Relaxed crystal structures

LuNiAs (F-43m), relaxed in r2SCAN:
{"group": "F-43m", "cell": {"a": 5.957}, "sites": [["Lu", "4a", 0, 0, 0], ["Ni", "4c", 0.25, 0.25, 0.25], ["As", "4b", 0.5, 0.5, 0.5]]}

ScNiAs (F-43m), relaxed in r2SCANh:
{"group": "F-43m", "cell": {"a": 5.781}, "sites": [["Sc", "4a", 0, 0, 0], ["Ni", "4c", 0.25, 0.25, 0.25], ["As", "4b", 0.5, 0.5, 0.5]]}

ScNiAs (P63/mmc), relaxed in r2SCAN:
{"group": "P6_3/mmc", "cell": {"a": 3.938, "c": 14.131}, "sites": [["Sc", "2a", 0, 0, 0], ["Sc", "2b", 0, 0, 0.25], ["Ni", "4f", "1/3", "2/3", 0.1435], ["As", "4f", "1/3", "2/3", 0.6178]]}
